Relaxed crystal structures

YNiRuSi2 (I-4m2), relaxed in r2SCAN:
{"group": "I-4m2", "cell": {"a": 3.951, "c": 9.972}, "sites": [["Y", "2a", 0, 0, 0], ["Ni", "2c", 0, 0.5, 0.25], ["Ru", "2d", 0, 0.5, 0.75], ["Si", "4e", 0, 0, 0.3756]]}

YScNiSi2 (C2/m), relaxed in r2SCAN:
{"group": "C2/m", "cell": {"a": 9.955, "b": 4.104, "c": 9.844, "beta": 119.26}, "sites": [["Y", "4i", -0.0007, 0, 0.3226], ["Sc", "4i", 0.1832, 0, 0.1018], ["Ni", "4i", 0.2767, 0, 0.646], ["Si", "4i", 0.3483, 0, 0.4338], ["Si", "4i", 0.4876, 0, 0.1156]]}

YNiBeSi2 (I-4m2), relaxed in r2SCAN:
{"group": "I-4m2", "cell": {"a": 3.858, "c": 9.757}, "sites": [["Y", "2a", 0, 0, 0], ["Ni", "2c", 0, 0.5, 0.25], ["Be", "2d", 0, 0.5, 0.75], ["Si", "4e", 0, 0, 0.3767]]}

LuNiBe2Si (I4mm), relaxed in r2SCAN:
{"group": "I4mm", "cell": {"a": 3.768, "c": 9.406}, "sites": [["Lu", "2a", 0, 0, 0], ["Ni", "2a", 0, 0, 0.3768], ["Si", "2a", 0, 0, 0.6147], ["Be", "4b", 0, 0.5, 0.2527]]}

YbNiBeSi2 (I-4m2), relaxed in r2SCAN:
{"group": "I-4m2", "cell": {"a": 3.832, "c": 9.765}, "sites": [["Yb", "2a", 0, 0, 0], ["Ni", "2c", 0, 0.5, 0.25], ["Be", "2d", 0, 0.5, 0.75], ["Si", "4e", 0, 0, 0.3781]]}

FeNiBe2Si (I4mm), relaxed in r2SCAN:
{"group": "I4mm", "cell": {"a": 2.749, "c": 12.348}, "sites": [["Be", "2a", 0, 0, 0], ["Ni", "2a", 0, 0, 0.6041], ["Be", "2a", 0, 0, 0.1916], ["Si", "2a", 0, 0, 0.8013], ["Fe", "2a", 0, 0, 0.3967]]}

FeNiAl2Si (P3m1), relaxed in r2SCAN:
{"group": "P3m1", "cell": {"a": 3.972, "c": 4.783}, "sites": [["Al", "1a", 0, 0, 0], ["Fe", "1b", "1/3", "2/3", 0.1541], ["Al", "1b", "1/3", "2/3", 0.6452], ["Ni", "1c", "2/3", "1/3", 0.8451], ["Si", "1c", "2/3", "1/3", 0.3437]]}

CoNiAlSi2 (P3m1), relaxed in r2SCAN:
{"group": "P3m1", "cell": {"a": 3.935, "c": 4.567}, "sites": [["Al", "1a", 0, 0, 0], ["Co", "1b", "1/3", "2/3", 0.1379], ["Si", "1b", "1/3", "2/3", 0.6279], ["Ni", "1c", "2/3", "1/3", 0.8166], ["Si", "1c", "2/3", "1/3", 0.3253]]}

YbScNiSi2 (C2/m), relaxed in r2SCAN:
{"group": "C2/m", "cell": {"a": 9.867, "b": 4.09, "c": 9.779, "beta": 118.94}, "sites": [["Yb", "4i", 0.0015, 0, 0.3262], ["Sc", "4i", 0.1836, 0, 0.1095], ["Ni", "4i", 0.2782, 0, 0.6508], ["Si", "4i", 0.3487, 0, 0.4357], ["Si", "4i", 0.4833, 0, 0.1134]]}

LuNiAlSi2 (I-4m2), relaxed in r2SCAN:
{"group": "I-4m2", "cell": {"a": 3.836, "c": 10.404}, "sites": [["Lu", "2a", 0, 0, 0], ["Ni", "2c", 0, 0.5, 0.25], ["Al", "2d", 0, 0.5, 0.75], ["Si", "4e", 0, 0, 0.3893]]}

ThNiBeSi2 (I-4m2), relaxed in r2SCAN:
{"group": "I-4m2", "cell": {"a": 4.021, "c": 9.595}, "sites": [["Th", "2a", 0, 0, 0], ["Ni", "2c", 0, 0.5, 0.25], ["Be", "2d", 0, 0.5, 0.75], ["Si", "4e", 0, 0, 0.3713]]}

ScZrNiSi2 (C2/m), relaxed in r2SCAN:
{"group": "C2/m", "cell": {"a": 9.734, "b": 3.938, "c": 9.435, "beta": 117.95}, "sites": [["Sc", "4i", 0.0002, 0, 0.3264], ["Zr", "4i", 0.186, 0, 0.1001], ["Ni", "4i", 0.2775, 0, 0.6419], ["Si", "4i", 0.354, 0, 0.434], ["Si", "4i", 0.4841, 0, 0.1216]]}

LuScNiSi2 (C2/m), relaxed in r2SCAN:
{"group": "C2/m", "cell": {"a": 9.914, "b": 4.013, "c": 9.561, "beta": 118.02}, "sites": [["Sc", "4i", 0.0044, 0, 0.329], ["Lu", "4i", 0.1885, 0, 0.1049], ["Ni", "4i", 0.2725, 0, 0.6374], ["Si", "4i", 0.3575, 0, 0.4387], ["Si", "4i", 0.4909, 0, 0.1258]]}
